Relaxed structures from a DFT study of an O vacancy near the interface of amorphous HfO2 on amorphous In2O3

They can include metastable forms and reference structures, such as a clean host or a free molecule. Learned potentials proposed many of the starting structures, and made any amorphous part.

A periodic cell (Hf40In52O157), relaxed in r2SCAN:
249
Lattice="11 0 0 0 11 0 0 0 26.2338" pbc="T T T"
O 5.988 9.436 0.114
O 9.566 7.146 0.238
Hf 7.665 8.111 0.189
O 10.975 4.554 0.44
Hf 5.787 5.35 0.397
In 1.841 5.6 0.444
O 1.086 0.867 0.601
O 4.013 6.224 0.573
In 9.829 0.221 0.659
O 7.517 1.192 0.906
O 2.681 3.638 0.919
O 2.832 9.814 1.075
In 5.744 0.145 1.332
In 0.719 2.903 1.476
In 3.758 8.052 1.458
O 8.663 9.437 1.546
O 4.038 1.318 1.625
O 6.657 6.965 1.617
In 10.79 8.322 1.844
O 9.876 1.924 1.942
In 7.906 3.064 1.94
O 1.709 7.276 2.02
O 5.734 4.232 2.146
In 2.141 0.205 2.475
In 3.9 3.11 2.719
O 0.956 4.804 2.937
O 8.282 4.889 2.864
O 0.224 10.222 3.056
O 1.822 2.156 3.19
O 5.84 10.239 3.245
In 7.665 9.114 3.32
O 4.288 7.426 3.414
In 6.504 5.899 3.492
In 10.097 5.395 3.611
O 10.007 7.537 3.669
O 7.759 2.182 3.829
In 9.795 1.173 3.918
In 2.282 6.405 3.866
O 3.402 4.547 4.193
O 4.647 2.053 4.547
O 10.227 3.215 4.542
O 7.181 7.579 4.534
O 2.759 10.574 4.481
In 6.398 0.796 4.69
In 1.346 3.564 4.708
O 8.332 10.587 4.661
In 4.256 8.982 4.871
In 0.811 9.689 5.09
O 2.217 8.051 5.288
O 6.485 4.84 5.458
In 8.323 3.513 5.584
O 1.182 5.56 5.597
O 10.768 0.58 5.672
In 4.666 3.82 5.729
O 9.285 5.473 5.651
In 9.005 7.534 5.723
In 3.313 0.88 6.112
O 5.175 10.632 6.133
O 7.476 1.716 6.396
O 1.975 2.591 6.432
O 10.329 8.998 6.486
O 4.622 7.894 6.681
In 8.958 10.754 6.705
In 2.636 6.776 7.044
In 10.76 5.029 7.152
O 4.182 5.223 7.232
In 6.048 6.29 7.208
O 7.574 7.814 7.215
O 4.421 2.392 7.348
O 9.761 3.159 7.428
In 0.415 1.608 7.534
O 1.95 10.93 7.554
In 6.119 1.333 7.926
In 5.714 9.277 7.961
O 1.645 5.067 8.173
O 7.42 10.606 8.188
O 10.161 0.153 8.424
O 10.136 6.596 8.352
In 3.046 3.603 8.503
O 7.338 5.107 8.61
O 1.729 7.754 8.622
In 0.319 9.258 8.585
O 4.72 10.971 8.993
In 8.276 7.179 9.142
O 5.949 7.572 9.168
In 8.743 3.47 9.345
O 1.579 2.185 9.352
In 2.665 0.318 9.595
O 6.675 2.358 9.653
In 0.792 6.096 9.773
O 9.557 8.877 9.751
O 10.496 4.392 9.928
In 8.642 10.808 10.034
O 4.083 4.165 10.182
In 6.077 4.47 10.207
O 1.328 9.994 10.452
O 9.378 1.814 10.657
In 5.582 0.794 10.893
O 6.645 9.973 10.92
In 0.39 2.918 11.075
O 7.928 7.303 11.236
In 5.684 7.979 11.225
O 7.883 4.276 11.307
O 3.573 7.42 11.278
O 3.601 1.072 11.357
O 1.683 4.755 11.536
O 0.475 7.173 11.497
O 5.752 5.867 11.778
In 9.694 8.281 11.854
In 2.011 8.627 11.872
In 3.672 5.405 11.967
O 9.03 10.305 12.096
In 8.294 2.591 12.429
O 6.739 1.204 12.522
O 0.983 1.629 12.742
In 7.701 5.842 12.78
O 10.249 3.701 12.862
In 3.067 2.213 13.025
In 0.245 5.527 12.981
O 4.441 3.703 13.137
O 5.831 8.658 13.248
In 7.184 10.255 13.235
In 10.526 0.045 13.292
O 0.203 9.085 13.319
O 9.518 6.801 13.444
O 3.121 9.093 13.571
O 9.282 1.596 14.023
O 7.207 3.535 14.163
O 1.583 3.994 14.249
O 3.994 6.097 14.193
O 3.657 1.03 14.616
Hf 0.13 2.692 14.61
O 6.735 6.051 14.607
Hf 4.517 8.114 14.749
O 8.707 9.276 14.708
Hf 5.393 4.359 14.812
O 0.797 6.489 14.765
In 2.242 10.456 14.837
O 0.507 0.583 15.137
Hf 10.443 8.063 15.139
O 6.894 0.384 15.154
Hf 2.431 5.539 15.54
Hf 7.937 2.246 15.602
O 9.688 3.684 15.643
O 1.2 8.869 15.741
O 3.588 3.882 15.949
O 6.143 8.446 15.905
O 3.853 9.787 16.106
Hf 4.926 0.651 16.203
O 5.899 2.639 16.254
O 9.251 6.577 16.297
O 3.336 7.209 16.362
Hf 7.153 6.868 16.455
Hf 8.084 10.115 16.485
O 9.133 0.878 16.591
O 0.884 2.477 16.618
O 5.694 5.391 16.72
O 10.065 9.453 16.904
Hf 9.406 4.772 17.288
Hf 0.077 0.783 17.399
O 1.723 5.083 17.383
Hf 2.27 8.558 17.396
O 8.041 3.269 17.461
O 6.252 10.755 17.485
O 3.661 1.202 17.639
Hf 2.565 3.151 17.652
O 7.866 8.408 17.769
O 1.522 10.453 17.89
Hf 6.239 4.008 17.996
O 0.654 7.519 18.137
O 7.651 5.641 18.243
O 4.398 3.468 18.565
O 10.601 4.471 18.807
Hf 9.905 8.645 18.785
O 8.482 10.421 18.821
O 1.492 1.701 18.967
O 10.077 1.58 19.054
Hf 6.576 9.704 19.12
O 3.169 9.079 19.213
Hf 2.923 0.188 19.374
Hf 1.207 5.846 19.364
O 5.848 7.863 19.356
O 2.127 3.916 19.649
O 3.146 6.297 19.558
O 9.082 7.193 19.889
O 4.971 10.752 19.912
Hf 0.235 2.944 20.14
O 6.154 4.463 20.084
Hf 7.16 6.411 20.189
O 10.497 9.903 20.24
Hf 8.949 0.608 20.44
Hf 4.094 3.683 20.531
Hf 4.036 7.693 20.489
O 7.214 1.804 20.594
O 0.532 7.412 20.659
O 3.652 1.725 20.802
O 7.202 10.251 21.056
O 0.286 4.91 21.204
O 1.91 10.781 21.219
O 8.44 5.137 21.275
O 9.581 2.493 21.375
Hf 5.633 0.783 21.544
O 5.485 6.644 21.465
Hf 0.847 9.107 21.7
Hf 7.452 3.499 21.813
Hf 9.911 6.534 21.819
O 1.067 2.466 22.019
O 3.188 4.727 21.988
O 7.811 7.589 21.972
O 2.797 8.097 22.026
O 5.379 2.853 22.153
O 9.348 0.124 22.398
O 10.027 8.526 22.615
O 4.253 10.923 22.714
Hf 2.471 1.075 22.818
Hf 8.062 9.549 22.87
Hf 1.317 4.432 23.019
O 6.455 4.793 23.173
O 0.677 6.465 23.213
Hf 10.203 1.795 23.322
Hf 6.461 6.811 23.331
O 6.8 0.331 23.504
O 8.191 2.778 23.522
O 6.149 8.841 23.546
Hf 4.445 4.411 23.62
O 3.001 2.831 23.808
O 1.159 9.055 23.802
O 0.805 0.625 23.89
O 9.242 6.293 23.865
O 4.526 6.463 23.888
O 10.747 3.662 24.03
Hf 2.62 7.319 23.961
O 2.504 5.225 24.519
Hf 5.035 10.257 24.507
Hf 10.484 7.874 24.666
O 3.151 0.444 24.834
O 8.59 8.967 24.769
O 3.502 8.901 24.941
O 9.256 1.116 25.101
Hf 7.357 1.813 25.083
In 9.424 4.83 25.338
O 6.87 6.543 25.355
O 5.475 1.057 25.528
O 5.051 3.833 25.477
Hf 1.762 10.156 25.494
O 1.309 7.361 25.615
In 3.609 2.223 25.868
O 7.761 3.778 26.129
O 10.901 9.508 26.224

A periodic cell (Hf40In52O157, charge +1, net moment 1 μB), relaxed in r2SCAN:
249
Lattice="11 0 0 0 11 0 0 0 26.2338" pbc="T T T"
O 10.907 9.487 0.052
O 0.156 4.481 0.234
Hf 7.729 8.106 0.214
O 5.903 9.398 0.167
Hf 5.463 5.558 0.298
O 9.557 7.121 0.278
In 9.869 0.249 0.575
O 1.108 0.769 0.61
O 7.806 0.863 0.699
O 3.743 6.447 0.673
In 1.624 5.868 0.798
O 2.926 3.1 1.156
O 3.047 9.94 1.154
In 5.957 0.159 1.336
In 0.794 2.863 1.416
In 4.347 8.319 1.52
O 6.413 7.237 1.662
O 8.601 9.338 1.675
O 9.904 1.973 1.854
In 7.868 2.898 1.96
In 10.591 8.371 1.984
O 5.633 4.642 2.068
O 1.412 7.399 2.281
O 5.863 1.945 2.357
In 1.945 0.017 2.546
O 1.061 4.717 2.698
In 4.232 3.213 2.778
O 8.335 4.766 2.887
O 5.688 10.131 3.187
O 0.1 10.157 3.209
O 1.353 1.874 3.298
In 6.641 5.924 3.427
In 7.552 9.101 3.432
O 4.156 7.573 3.475
In 10.204 5.334 3.685
O 9.746 7.442 3.705
In 10.133 1.325 3.873
O 8.056 2.025 3.928
In 2.334 6.501 3.95
O 3.418 4.559 4.262
In 6.281 0.916 4.541
O 2.679 10.521 4.527
O 4.351 2.035 4.597
O 10.328 3.324 4.609
In 1.488 3.558 4.614
O 7.034 7.559 4.632
In 4.271 9.052 4.948
O 7.965 10.496 4.901
O 0.877 5.54 5.268
In 0.837 9.656 5.255
O 6.423 4.95 5.353
In 8.287 3.518 5.507
O 2.237 8.012 5.508
O 10.649 0.501 5.709
O 9.143 5.444 5.721
In 8.955 7.486 5.717
In 4.782 3.741 5.841
In 3.199 0.902 6.13
O 5.099 10.73 6.122
O 6.687 2.338 6.201
O 1.806 2.58 6.421
O 10.35 8.879 6.531
In 8.962 10.529 6.702
O 4.686 7.974 6.75
In 10.72 4.974 7.063
In 6.114 6.338 7.085
O 4.253 5.256 7.257
In 2.815 6.895 7.251
O 7.611 7.925 7.251
O 4.196 2.369 7.444
O 9.618 3.086 7.364
In 0.297 1.59 7.523
O 1.853 10.867 7.534
In 5.982 1.367 7.871
O 1.631 5.149 8.002
In 5.779 9.316 8.034
O 7.391 10.774 8.102
O 10.121 6.541 8.327
O 10.116 0.092 8.424
In 2.931 3.636 8.524
O 7.324 5.132 8.562
In 0.314 9.245 8.655
O 1.748 7.763 8.774
O 4.673 10.954 8.982
In 8.273 7.139 9.147
O 5.966 7.563 9.17
O 1.515 2.162 9.324
In 8.683 3.45 9.301
In 2.632 0.326 9.578
O 6.608 2.38 9.598
In 0.737 6.048 9.734
O 9.524 8.857 9.749
O 10.521 4.29 9.773
In 8.605 10.803 10.022
O 4.035 4.213 10.149
In 6.036 4.505 10.14
O 1.302 10.024 10.486
O 9.332 1.799 10.626
O 6.647 9.98 10.791
In 5.568 0.799 10.859
In 0.346 2.89 11.058
O 7.865 4.262 11.244
O 7.916 7.281 11.239
In 5.69 7.961 11.217
O 3.589 1.104 11.316
O 3.575 7.41 11.273
O 1.644 4.749 11.473
O 0.441 7.153 11.465
O 5.741 5.845 11.762
In 1.994 8.595 11.849
In 9.672 8.265 11.862
In 3.651 5.394 11.954
O 9.009 10.289 12.089
In 8.27 2.585 12.4
O 6.728 1.179 12.491
O 0.967 1.621 12.722
O 10.227 3.698 12.816
In 7.694 5.801 12.763
In 3.055 2.196 13.015
In 0.238 5.518 12.966
O 4.424 3.692 13.115
O 5.822 8.692 13.21
In 7.189 10.259 13.249
In 10.52 0.029 13.274
O 0.195 9.065 13.309
O 9.507 6.776 13.44
O 3.104 9.063 13.556
O 9.277 1.592 13.994
O 7.208 3.533 14.125
O 1.571 3.988 14.211
O 3.987 6.086 14.171
O 3.652 1.005 14.596
Hf 0.123 2.68 14.59
O 6.721 6.047 14.582
O 0.796 6.478 14.747
Hf 4.517 8.102 14.728
O 8.713 9.269 14.706
Hf 5.386 4.35 14.788
In 2.238 10.427 14.829
O 6.899 0.38 15.143
O 0.505 0.565 15.113
Hf 10.444 8.05 15.132
Hf 2.428 5.532 15.526
Hf 7.941 2.244 15.583
O 9.688 3.682 15.62
O 1.2 8.844 15.748
O 3.583 3.869 15.92
O 6.152 8.437 15.873
O 3.86 9.769 16.089
Hf 4.928 0.636 16.184
O 5.905 2.636 16.225
O 9.255 6.571 16.288
O 3.344 7.198 16.343
Hf 7.156 6.859 16.434
Hf 8.085 10.107 16.483
O 9.134 0.872 16.57
O 0.888 2.462 16.589
O 5.697 5.383 16.699
O 10.067 9.452 16.912
Hf 9.411 4.766 17.277
Hf 0.087 0.757 17.369
O 8.046 3.264 17.442
O 1.737 5.078 17.373
Hf 2.284 8.534 17.402
O 6.25 10.732 17.47
O 3.669 1.19 17.617
Hf 2.571 3.137 17.626
O 7.851 8.392 17.765
O 1.545 10.431 17.87
Hf 6.247 4.009 17.979
O 7.655 5.637 18.237
O 0.663 7.511 18.16
O 4.407 3.456 18.538
O 10.612 4.462 18.791
Hf 9.91 8.632 18.789
O 8.474 10.401 18.816
O 1.505 1.681 18.94
O 10.094 1.548 19.019
Hf 6.572 9.683 19.112
O 3.178 9.043 19.235
Hf 2.929 0.163 19.349
Hf 1.22 5.837 19.371
O 5.846 7.844 19.407
O 2.137 3.898 19.627
O 3.164 6.275 19.581
O 9.096 7.174 19.895
O 4.973 10.753 19.878
Hf 0.248 2.929 20.102
O 6.15 4.475 20.07
Hf 7.165 6.404 20.202
O 10.506 9.876 20.246
Hf 8.952 0.598 20.408
Hf 4.097 3.671 20.499
Hf 4.043 7.66 20.544
O 7.216 1.788 20.568
O 0.555 7.4 20.699
O 3.664 1.703 20.785
O 7.179 10.237 21.063
O 0.306 4.916 21.188
O 1.938 10.74 21.206
O 9.594 2.485 21.309
O 8.444 5.137 21.292
Hf 5.624 0.781 21.502
O 5.506 6.636 21.557
Hf 0.861 9.088 21.734
Hf 7.462 3.481 21.793
Hf 9.916 6.528 21.833
O 3.217 4.745 21.948
O 1.097 2.451 21.979
O 7.837 7.602 21.975
O 5.392 2.855 22.118
O 2.817 8.038 22.103
O 9.342 0.111 22.356
O 10.035 8.524 22.655
O 4.285 10.903 22.712
Hf 2.488 1.047 22.775
Hf 8.065 9.55 22.868
Hf 1.333 4.447 23.005
Hf 10.259 1.779 23.236
O 6.499 4.765 23.195
O 0.623 6.443 23.278
Hf 6.589 6.771 23.394
O 8.218 2.724 23.46
O 6.798 0.299 23.551
Hf 4.469 4.446 23.562
O 6.18 8.802 23.61
O 3.047 2.821 23.746
O 0.848 0.589 23.834
O 1.174 9.026 23.846
O 10.732 3.657 23.93
O 9.153 6.289 23.892
O 4.646 6.441 24.099
Hf 2.651 7.285 24.054
O 2.555 5.222 24.448
Hf 5.051 10.249 24.511
Hf 10.487 7.862 24.691
O 3.168 0.423 24.831
O 8.593 8.986 24.808
O 9.397 1.109 24.974
Hf 7.474 1.739 25.049
O 3.531 8.905 24.977
In 9.442 4.733 25.301
O 5.001 3.917 25.479
O 6.909 6.513 25.466
Hf 1.808 10.108 25.543
O 5.484 1.073 25.654
In 3.673 2.248 25.707
O 1.302 7.398 25.656
O 7.906 3.543 26.119

A periodic cell (Hf40In52O157, charge +1, net moment 1 μB), relaxed in r2SCAN:
249
Lattice="11 0 0 0 11 0 0 0 26.2338" pbc="T T T"
O 10.888 9.634 0.071
Hf 7.663 8.035 0.22
O 9.578 7.22 0.312
O 5.793 9.235 0.328
Hf 5.829 5.239 0.374
O 1.436 1.034 0.506
O 10.942 4.574 0.516
In 1.866 5.62 0.494
In 9.538 0.167 0.638
O 4.081 6.173 0.572
O 7.468 1.196 0.888
O 2.707 3.676 0.958
O 2.816 9.792 1.089
In 3.995 8.109 1.278
In 5.726 0.092 1.36
In 0.736 2.883 1.456
O 6.765 6.787 1.591
O 8.511 9.486 1.55
O 4.082 1.322 1.685
In 10.924 8.342 1.835
O 9.914 1.83 1.896
In 7.907 3.057 1.96
O 1.811 7.289 2.001
O 5.773 4.174 2.155
In 2.21 0.231 2.47
In 3.912 3.135 2.739
O 1.024 4.846 2.941
O 0.272 10.227 3.057
O 1.798 2.163 3.197
O 8.247 4.763 3.151
O 4.43 7.441 3.331
O 5.842 10.259 3.315
In 7.706 9.204 3.398
In 10.147 5.428 3.537
In 6.402 5.978 3.494
O 10.056 7.555 3.624
O 7.828 2.066 3.786
In 2.407 6.404 3.817
In 9.888 1.168 3.928
O 3.494 4.563 4.243
O 4.564 2.043 4.548
O 10.275 3.203 4.507
O 7.257 7.612 4.514
O 2.8 10.565 4.474
In 6.362 0.862 4.725
In 1.397 3.604 4.707
In 4.329 8.996 4.825
O 8.299 10.648 4.794
In 0.893 9.639 5.055
O 2.321 8.027 5.23
In 8.282 3.643 5.349
O 6.449 5.041 5.424
O 9.379 5.464 5.622
O 1.234 5.581 5.604
O 10.798 0.489 5.678
In 9.051 7.481 5.704
In 4.83 3.747 5.797
In 3.279 0.886 6.11
O 5.186 10.668 6.148
O 6.869 2.356 6.254
O 1.905 2.557 6.409
O 10.461 8.876 6.457
O 4.677 7.926 6.645
In 9.096 10.51 6.732
In 2.662 6.721 7.001
In 10.779 4.961 7.149
O 4.229 5.203 7.246
In 6.06 6.349 7.206
O 7.653 7.903 7.204
O 4.3 2.352 7.404
O 9.732 3.099 7.396
In 0.395 1.592 7.53
O 1.965 10.9 7.564
In 6.092 1.407 7.917
In 5.764 9.338 7.928
O 7.466 10.761 8.065
O 1.651 5.04 8.163
O 10.153 6.552 8.329
O 10.215 0.094 8.429
In 3.042 3.606 8.541
O 7.345 5.153 8.6
O 1.779 7.705 8.594
In 0.418 9.24 8.619
O 4.758 10.984 8.986
In 8.314 7.177 9.127
O 5.982 7.626 9.127
In 8.738 3.471 9.311
O 1.573 2.168 9.352
In 2.701 0.332 9.584
O 6.682 2.393 9.645
O 9.593 8.874 9.722
In 0.802 6.076 9.76
O 10.51 4.362 9.886
In 8.665 10.812 10.017
O 4.1 4.173 10.197
In 6.09 4.499 10.198
O 1.392 9.981 10.445
O 9.373 1.813 10.628
O 6.701 9.992 10.824
In 5.612 0.798 10.881
In 0.385 2.906 11.07
O 7.941 7.312 11.216
In 5.708 7.996 11.195
O 3.632 1.089 11.338
O 7.896 4.288 11.293
O 3.594 7.43 11.27
O 1.687 4.758 11.519
O 0.484 7.173 11.475
O 5.764 5.89 11.765
In 9.707 8.284 11.843
In 2.025 8.616 11.886
In 3.681 5.417 11.969
O 9.048 10.305 12.08
In 8.303 2.603 12.417
O 6.762 1.196 12.51
O 0.989 1.628 12.741
O 10.252 3.703 12.845
In 7.704 5.853 12.774
In 3.074 2.211 13.012
In 0.253 5.529 12.976
O 4.436 3.712 13.135
O 5.835 8.697 13.208
In 7.213 10.265 13.244
In 10.516 0.033 13.322
O 0.218 9.081 13.308
O 9.522 6.806 13.433
O 3.128 9.099 13.577
O 9.283 1.602 14.016
O 7.202 3.533 14.153
O 1.573 4.013 14.245
O 3.993 6.108 14.185
O 3.66 1.034 14.607
Hf 0.131 2.698 14.606
O 6.728 6.056 14.6
Hf 4.529 8.125 14.738
O 8.733 9.314 14.69
Hf 5.392 4.361 14.81
O 0.796 6.5 14.761
In 2.247 10.463 14.842
O 0.51 0.591 15.143
Hf 10.442 8.065 15.138
O 6.894 0.393 15.151
Hf 2.431 5.55 15.54
Hf 7.934 2.249 15.598
O 9.681 3.687 15.636
O 1.192 8.88 15.741
O 3.58 3.891 15.949
O 6.174 8.463 15.87
O 3.86 9.792 16.102
Hf 4.922 0.657 16.203
O 5.893 2.647 16.252
O 9.235 6.577 16.292
O 3.34 7.226 16.353
Hf 7.147 6.869 16.457
Hf 8.076 10.115 16.487
O 9.129 0.877 16.593
O 0.873 2.491 16.618
O 5.689 5.393 16.719
O 10.046 9.434 16.911
Hf 9.397 4.771 17.285
Hf 0.071 0.797 17.402
O 1.72 5.098 17.387
Hf 2.257 8.558 17.396
O 8.033 3.272 17.458
O 6.248 10.755 17.479
O 3.644 1.208 17.631
Hf 2.555 3.163 17.652
O 7.846 8.404 17.776
O 1.508 10.455 17.888
Hf 6.228 4.009 17.998
O 0.642 7.523 18.148
O 7.641 5.64 18.254
O 4.385 3.471 18.574
O 10.587 4.473 18.81
Hf 9.885 8.643 18.798
O 8.465 10.418 18.828
O 1.475 1.708 18.962
O 10.061 1.572 19.069
Hf 6.558 9.703 19.119
O 3.155 9.082 19.211
Hf 2.907 0.192 19.363
Hf 1.188 5.848 19.371
O 5.827 7.863 19.365
O 3.126 6.294 19.584
O 2.108 3.918 19.657
O 9.053 7.201 19.916
O 4.957 10.768 19.885
Hf 0.213 2.944 20.146
O 6.139 4.46 20.097
Hf 7.139 6.412 20.198
O 10.464 9.897 20.266
Hf 8.931 0.596 20.45
Hf 4.071 3.684 20.539
Hf 4.008 7.705 20.498
O 7.193 1.794 20.596
O 0.501 7.413 20.671
O 3.621 1.721 20.81
O 7.173 10.229 21.072
O 0.258 4.905 21.219
O 1.876 10.77 21.209
O 8.416 5.139 21.302
O 9.554 2.485 21.392
Hf 5.608 0.78 21.532
O 5.454 6.65 21.467
Hf 0.82 9.105 21.721
Hf 7.419 3.497 21.81
Hf 9.893 6.529 21.836
O 1.044 2.467 22.018
O 3.164 4.7 22.016
O 7.787 7.573 22.016
O 2.772 8.098 22.048
O 5.346 2.834 22.164
O 9.303 0.114 22.419
O 9.996 8.522 22.645
O 4.229 10.851 22.661
Hf 2.434 1.06 22.795
Hf 8.036 9.529 22.888
Hf 1.3 4.414 23.03
O 6.404 4.778 23.177
O 0.678 6.462 23.211
Hf 10.155 1.781 23.333
Hf 6.394 6.79 23.333
O 6.733 0.357 23.497
O 8.141 2.805 23.541
O 6.152 8.824 23.619
Hf 4.403 4.362 23.659
O 2.947 2.807 23.84
O 1.129 9.057 23.835
O 0.762 0.629 23.881
O 9.271 6.293 23.925
O 4.474 6.43 23.897
Hf 2.572 7.299 23.974
O 10.738 3.634 24.06
Hf 4.966 10.24 24.456
O 2.467 5.205 24.559
O 3.14 0.391 24.735
Hf 10.459 7.886 24.69
O 8.57 8.999 24.825
O 3.475 8.859 24.984
O 9.151 1.141 25.092
Hf 7.235 1.838 25.062
In 9.444 4.777 25.335
O 6.853 6.514 25.341
O 5.1 3.668 25.462
Hf 1.753 10.177 25.528
O 5.428 0.916 25.581
O 1.248 7.358 25.645
In 3.46 2.127 25.924
O 7.758 3.811 26.184

A periodic cell (Hf40In52O157), relaxed in r2SCAN:
249
Lattice="11 0 0 0 11 0 0 0 26.2338" pbc="T T T"
O 10.899 9.48 0.029
O 5.906 9.396 0.147
O 0.157 4.48 0.219
Hf 7.722 8.099 0.21
Hf 5.467 5.555 0.302
O 9.552 7.106 0.256
In 9.866 0.246 0.575
O 1.101 0.765 0.599
O 3.744 6.448 0.641
O 7.802 0.849 0.682
In 1.63 5.858 0.796
O 2.912 3.129 1.136
O 3.037 9.933 1.138
In 5.953 0.154 1.331
In 0.782 2.865 1.412
In 4.336 8.313 1.515
O 6.401 7.222 1.635
O 8.604 9.325 1.659
O 9.889 1.977 1.846
In 7.852 2.91 1.956
In 10.598 8.366 1.974
O 5.621 4.64 2.067
O 5.853 1.953 2.321
O 1.427 7.405 2.263
In 1.948 0.021 2.544
O 1.05 4.722 2.691
In 4.216 3.202 2.772
O 8.33 4.793 2.842
O 5.69 10.128 3.181
O 0.092 10.162 3.184
O 1.347 1.878 3.285
In 6.628 5.926 3.426
In 7.566 9.117 3.434
O 4.163 7.55 3.463
In 10.19 5.335 3.677
O 9.761 7.452 3.703
In 10.111 1.323 3.871
O 8.035 2.046 3.921
In 2.33 6.492 3.942
O 3.41 4.547 4.259
In 6.279 0.914 4.548
O 2.676 10.517 4.522
O 4.358 2.018 4.594
O 10.315 3.323 4.604
In 1.477 3.552 4.613
O 7.035 7.566 4.615
In 4.264 9.039 4.933
O 7.979 10.519 4.894
In 0.82 9.645 5.229
O 6.416 4.944 5.349
O 0.872 5.536 5.263
In 8.28 3.516 5.522
O 2.228 8.009 5.493
O 10.655 0.504 5.706
O 9.132 5.449 5.705
In 8.952 7.494 5.714
In 4.775 3.731 5.839
In 3.197 0.889 6.137
O 5.099 10.704 6.135
O 6.688 2.33 6.214
O 1.813 2.578 6.417
O 10.347 8.886 6.536
O 4.674 7.95 6.734
In 8.963 10.539 6.709
In 10.715 4.986 7.047
In 6.108 6.33 7.079
In 2.801 6.891 7.24
O 7.596 7.931 7.237
O 4.245 5.242 7.265
O 9.622 3.102 7.375
In 0.302 1.601 7.523
O 4.195 2.358 7.451
O 1.854 10.874 7.564
In 5.987 1.374 7.894
O 1.619 5.151 8.006
In 5.76 9.326 7.989
O 7.392 10.773 8.123
O 10.104 6.539 8.32
O 10.116 0.113 8.43
In 2.939 3.648 8.52
O 7.319 5.148 8.57
In 0.331 9.277 8.648
O 1.743 7.77 8.772
O 4.683 10.958 9.011
In 8.263 7.166 9.138
O 5.97 7.604 9.173
O 1.515 2.181 9.333
In 8.687 3.469 9.309
In 2.639 0.347 9.592
O 6.612 2.395 9.617
In 0.722 6.065 9.724
O 9.533 8.869 9.745
O 10.508 4.318 9.818
In 8.608 10.816 10.024
In 6.036 4.516 10.144
O 4.035 4.217 10.159
O 1.3 10.044 10.502
O 9.337 1.813 10.639
In 5.567 0.824 10.877
O 6.653 10.004 10.868
In 0.352 2.897 11.061
O 7.916 7.303 11.239
In 5.685 7.985 11.215
O 3.586 1.12 11.34
O 7.862 4.279 11.261
O 3.578 7.422 11.275
O 1.651 4.753 11.491
O 0.446 7.161 11.467
O 5.739 5.865 11.761
In 1.998 8.605 11.842
In 9.679 8.276 11.853
In 3.653 5.404 11.95
O 9.021 10.3 12.091
In 8.275 2.6 12.407
O 6.722 1.21 12.515
O 0.966 1.626 12.729
O 10.233 3.703 12.835
In 7.69 5.828 12.757
In 3.049 2.221 13.031
In 0.237 5.525 12.958
O 4.438 3.702 13.12
O 5.824 8.684 13.227
In 7.183 10.268 13.224
In 10.535 0.041 13.258
O 0.194 9.07 13.316
O 9.51 6.787 13.438
O 3.104 9.062 13.558
O 9.279 1.593 13.999
O 7.214 3.54 14.145
O 1.588 3.973 14.216
O 3.987 6.088 14.175
O 3.648 1.011 14.602
Hf 0.124 2.68 14.592
O 6.722 6.054 14.583
O 0.794 6.468 14.749
Hf 4.518 8.101 14.727
O 8.701 9.253 14.711
Hf 5.393 4.353 14.79
In 2.237 10.427 14.825
O 6.898 0.376 15.143
O 0.504 0.563 15.117
Hf 10.443 8.051 15.124
Hf 2.43 5.528 15.524
Hf 7.941 2.239 15.583
O 9.692 3.68 15.629
O 1.201 8.84 15.746
O 3.589 3.869 15.925
O 6.14 8.432 15.892
O 3.855 9.769 16.09
Hf 4.929 0.635 16.181
O 5.905 2.63 16.231
O 9.257 6.569 16.289
O 3.343 7.192 16.348
Hf 7.157 6.859 16.434
Hf 8.085 10.104 16.476
O 9.134 0.868 16.571
O 0.891 2.459 16.593
O 5.7 5.383 16.701
O 10.071 9.455 16.908
Hf 9.41 4.766 17.277
Hf 0.088 0.752 17.365
O 8.047 3.26 17.445
O 1.736 5.074 17.371
Hf 2.285 8.533 17.398
O 6.249 10.732 17.47
O 3.671 1.187 17.619
Hf 2.573 3.134 17.625
O 7.859 8.39 17.763
O 1.544 10.429 17.87
Hf 6.248 4.005 17.978
O 7.656 5.635 18.236
O 0.663 7.509 18.155
O 4.409 3.452 18.537
O 10.613 4.46 18.788
Hf 9.911 8.631 18.783
O 8.475 10.4 18.811
O 1.507 1.678 18.941
O 10.096 1.547 19.014
Hf 6.573 9.681 19.108
O 3.179 9.043 19.23
Hf 2.931 0.16 19.348
Hf 1.221 5.835 19.367
O 5.848 7.842 19.394
O 2.139 3.897 19.622
O 3.163 6.278 19.572
O 9.097 7.173 19.888
O 4.975 10.745 19.881
Hf 0.251 2.926 20.099
O 6.151 4.471 20.067
Hf 7.166 6.403 20.198
O 10.507 9.875 20.239
Hf 8.953 0.596 20.403
Hf 4.101 3.663 20.498
Hf 4.044 7.66 20.537
O 7.215 1.784 20.559
O 0.555 7.399 20.692
O 3.664 1.698 20.782
O 7.184 10.234 21.055
O 0.309 4.913 21.181
O 1.936 10.738 21.201
O 9.593 2.484 21.301
O 8.447 5.132 21.279
Hf 5.63 0.773 21.507
O 5.508 6.636 21.542
Hf 0.862 9.085 21.73
Hf 7.463 3.478 21.784
Hf 9.915 6.525 21.828
O 3.217 4.74 21.939
O 1.097 2.451 21.972
O 7.836 7.599 21.965
O 5.394 2.847 22.114
O 2.816 8.036 22.093
O 9.341 0.11 22.349
O 10.034 8.523 22.645
O 4.279 10.899 22.704
Hf 2.487 1.045 22.773
Hf 8.064 9.548 22.861
Hf 1.331 4.443 23.001
Hf 10.255 1.78 23.234
O 6.496 4.766 23.176
O 0.623 6.441 23.268
O 8.212 2.715 23.447
Hf 6.587 6.771 23.388
O 6.793 0.297 23.531
Hf 4.467 4.445 23.559
O 6.173 8.802 23.588
O 3.045 2.819 23.74
O 0.843 0.589 23.824
O 1.175 9.024 23.837
O 10.724 3.66 23.919
O 9.152 6.286 23.874
Hf 2.648 7.284 24.049
O 4.642 6.444 24.072
O 2.557 5.219 24.436
Hf 5.048 10.244 24.506
Hf 10.485 7.861 24.685
O 3.164 0.422 24.822
O 8.582 8.975 24.794
O 9.395 1.106 24.967
Hf 7.471 1.739 25.048
O 3.53 8.904 24.964
In 9.438 4.748 25.306
O 6.909 6.504 25.449
O 5.005 3.916 25.468
Hf 1.804 10.107 25.543
O 5.482 1.07 25.636
O 1.298 7.389 25.646
In 3.672 2.247 25.708
O 7.901 3.541 26.103
